Relaxed surfaces of Rh2ZrPd2 (Cmmm)

Miller indices refer to the conventional cell with roughly a = 3.9 Å, b = 19.7 Å, c = 3.9 Å. A slab's termination, or an adsorbate's site, needn't be the most stable one. Unless it was free, the lattice is the bulk crystal's, which may come from another functional.

A (010) slab (4 Pd, 4 Rh and 2 Zr atoms), relaxed in RPBE:
10
Lattice="3.9996 0 0 0 3.9947 0 0 0 23.0036" pbc="T T F"
Pd 2 0 7.565
Pd 0 1.997 7.565
Zr 0 0 9.546
Rh 2 1.997 9.52
Rh 2 0 11.502
Rh 0 1.997 11.502
Zr 0 0 13.458
Rh 2 1.997 13.483
Pd 2 0 15.439
Pd 0 1.997 15.438

A (010) slab with H added as an adsorbate (1 H, 8 Pd, 8 Rh and 4 Zr atoms), relaxed in RPBE with the first 12 atoms held:
21
Lattice="3.9996 3.9947 0 -3.9996 3.9947 0 0 0 23.0036" pbc="T T F"
Pd 0 1.997 6.315
Pd -2 3.995 6.315
Pd 2 3.995 6.315
Pd 0 5.992 6.315
Zr 0 0 8.296
Rh -2 1.997 8.27
Rh 2 1.997 8.27
Zr 0 3.995 8.296
Rh 0 1.997 10.252
Rh -2 3.995 10.252
Rh 2 3.995 10.252
Rh 0 5.992 10.252
Zr 0 0 12.202
Rh -2 1.997 12.236
Rh 2 1.997 12.242
Zr 0 3.995 12.202
Pd -0.006 1.998 14.212
Pd -1.999 3.989 14.212
Pd 2 4.002 14.212
Pd 0.006 5.993 14.211
H 2 1.998 14.385

A (010) slab with H added as an adsorbate (1 H, 8 Pd, 8 Rh and 4 Zr atoms), relaxed in RPBE with the first 12 atoms held:
21
Lattice="3.9996 3.9947 0 -3.9996 3.9947 0 0 0 23.0036" pbc="T T F"
Pd 0 1.997 6.315
Pd -2 3.995 6.315
Pd 2 3.995 6.315
Pd 0 5.992 6.315
Zr 0 0 8.296
Rh -2 1.997 8.27
Rh 2 1.997 8.27
Zr 0 3.995 8.296
Rh 0 1.997 10.252
Rh -2 3.995 10.252
Rh 2 3.995 10.252
Rh 0 5.992 10.252
Zr 0 0 12.189
Rh -2 1.997 12.249
Rh 2 1.997 12.249
Zr 0 3.995 12.18
Pd 0 2.004 14.229
Pd -1.993 3.995 14.229
Pd 1.993 3.995 14.229
Pd 0 5.986 14.229
H 0 0 14.452

A (010) slab with OH added as an adsorbate (1 H, 1 O, 8 Pd, 8 Rh and 4 Zr atoms), relaxed in RPBE with the first 12 atoms held:
22
Lattice="3.9996 3.9947 0 -3.9996 3.9947 0 0 0 23.0036" pbc="T T F"
Pd 0 1.997 6.315
Pd -2 3.995 6.315
Pd 2 3.995 6.315
Pd 0 5.992 6.315
Zr 0 0 8.296
Rh -2 1.997 8.27
Rh 2 1.997 8.27
Zr 0 3.995 8.296
Rh 0 1.997 10.252
Rh -2 3.995 10.252
Rh 2 3.995 10.252
Rh 0 5.992 10.252
Zr 0 0 12.206
Rh 2.001 1.998 12.189
Zr 0 3.995 12.206
Rh -2 1.998 12.286
Pd 0.001 1.997 14.193
Pd -1.999 3.995 14.195
Pd 2 3.994 14.195
Pd 0 5.992 14.197
O 1.995 1.993 15.519
H 1.99 1.987 16.491

A (010) slab with OH added as an adsorbate (1 H, 1 O, 8 Pd, 8 Rh and 4 Zr atoms), relaxed in RPBE with the first 12 atoms held:
22
Lattice="3.9996 3.9947 0 -3.9996 3.9947 0 0 0 23.0036" pbc="T T F"
Pd 0 1.997 6.315
Pd -2 3.995 6.315
Pd 2 3.995 6.315
Pd 0 5.992 6.315
Zr 0 0 8.296
Rh -2 1.997 8.27
Rh 2 1.997 8.27
Zr 0 3.995 8.296
Rh 0 1.997 10.252
Rh -2 3.995 10.252
Rh 2 3.995 10.252
Rh 0 5.992 10.252
Zr 0.008 0.008 12.212
Rh 1.963 1.96 12.244
Zr -0.005 3.99 12.197
Rh 1.998 5.99 12.222
Pd 0.043 2.023 14.24
Pd -1.974 4.037 14.241
Pd 2.023 4.003 14.163
Pd 0.009 6.015 14.164
O -1.19 2.805 15.858
H -1.844 2.149 16.159

A (010) slab with OH added as an adsorbate (1 H, 1 O, 8 Pd, 8 Rh and 4 Zr atoms), relaxed in RPBE with the first 12 atoms held:
22
Lattice="3.9996 3.9947 0 -3.9996 3.9947 0 0 0 23.0036" pbc="T T F"
Pd 0 1.997 6.315
Pd -2 3.995 6.315
Pd 2 3.995 6.315
Pd 0 5.992 6.315
Zr 0 0 8.296
Rh -2 1.997 8.27
Rh 2 1.997 8.27
Zr 0 3.995 8.296
Rh 0 1.997 10.252
Rh -2 3.995 10.252
Rh 2 3.995 10.252
Rh 0 5.992 10.252
Rh 2 2.009 12.211
Zr -3.986 3.995 12.21
Zr -0.014 3.995 12.21
Rh -2 2.036 12.252
Pd 0.012 1.968 14.204
Pd -2 3.981 14.216
Pd 2 4.005 14.15
Pd -0.012 5.963 14.204
O -2 5.249 15.901
H 2 2.231 15.957
